Relaxed point defects in PbCa2O4 (Pbam)

Each is one defect in a periodic cell, named by the atoms that it adds and removes. Nearby atoms may have rearranged, and its site needn't be the most stable one. Unless it was free, the lattice is the bulk crystal's, which may come from another functional.

One Pb vacancy (Ca24O48Pb11), relaxed in r2SCAN:
83
Lattice="5.8331 -9.7777 0 0 19.5554 0 -11.6662 9.7777 10.1624" pbc="T T T"
Pb 5.752 0.005 0.016
O 2.125 2.967 0.035
O 3.704 6.891 0
O 0.758 7.834 0.01
O 0.96 17.432 0.019
Ca 2.502 -1.951 1.632
Ca -0.4 16.607 1.61
Ca 3.508 1.984 1.68
Ca 0.437 3.196 1.666
O -1.483 4.394 1.65
O 1.541 5.38 1.704
Ca -0.397 6.626 1.701
Ca 2.464 7.996 1.72
O -1.562 9.436 1.686
O 1.331 10.256 1.68
Ca 3.389 11.431 1.663
Ca 0.523 12.916 1.683
O -1.505 14.179 1.685
O 1.566 15.114 1.727
O -1.574 19.087 1.979
O 0.87 -1.884 3.349
O -0.748 1.976 3.329
O -3.717 12.672 3.324
Pb -2.87 4.839 3.383
O -2.067 6.804 3.393
O 0.789 7.829 3.398
Pb -0.023 9.795 3.382
O -0.769 11.792 3.373
Pb -2.887 14.671 3.384
O -2.085 16.625 3.418
O -3.671 22.427 3.369
Pb -0.205 -0.07 3.497
O -1.445 9.348 4.987
O -4.522 10.268 5.045
Ca -0.41 -3.17 5.075
Ca -2.508 1.783 5.094
O -1.492 4.375 5.069
O -4.299 5.326 5.067
Ca -0.407 6.634 5.099
Ca -3.324 8.023 5.075
Ca -2.495 11.551 5.052
Ca -5.387 12.853 5.062
O -1.51 14.18 5.066
O -4.307 15.106 5.062
Ca -3.361 17.781 5.115
O -4.491 20.047 5.125
Ca -5.391 22.649 5.059
O -1.482 -0.439 5.19
O -2.088 6.823 6.743
O -3.718 12.668 6.746
O -6.646 21.587 6.717
O -2.095 -2.96 6.774
O -3.705 2.919 6.777
Pb -2.881 4.884 6.764
O -5.054 7.833 6.751
Pb -5.862 9.796 6.826
O -6.649 11.765 6.775
Pb -2.9 14.632 6.769
O -4.996 17.664 6.818
Pb -5.974 19.561 6.778
O -7.537 19.113 8.082
Ca -5.39 3.182 8.394
O -4.302 15.094 8.433
Ca -9.219 17.759 8.446
Ca -8.31 21.235 8.417
O -7.333 4.409 8.472
O -4.299 5.377 8.457
Ca -6.259 6.641 8.458
O -7.348 9.392 8.487
O -4.526 10.273 8.505
Ca -8.296 11.651 8.504
Ca -5.37 12.896 8.455
O -7.357 14.177 8.478
Ca -6.227 16.588 8.549
Ca -9.212 7.955 8.554
O -4.721 0.817 8.721
O -6.431 1.857 10.044
O -11.314 10.5 9.952
Pb -8.75 24.438 10.142
O -7.85 6.803 10.157
O -6.604 11.805 10.152
Pb -8.723 14.703 10.155
O -9.471 22.44 10.152
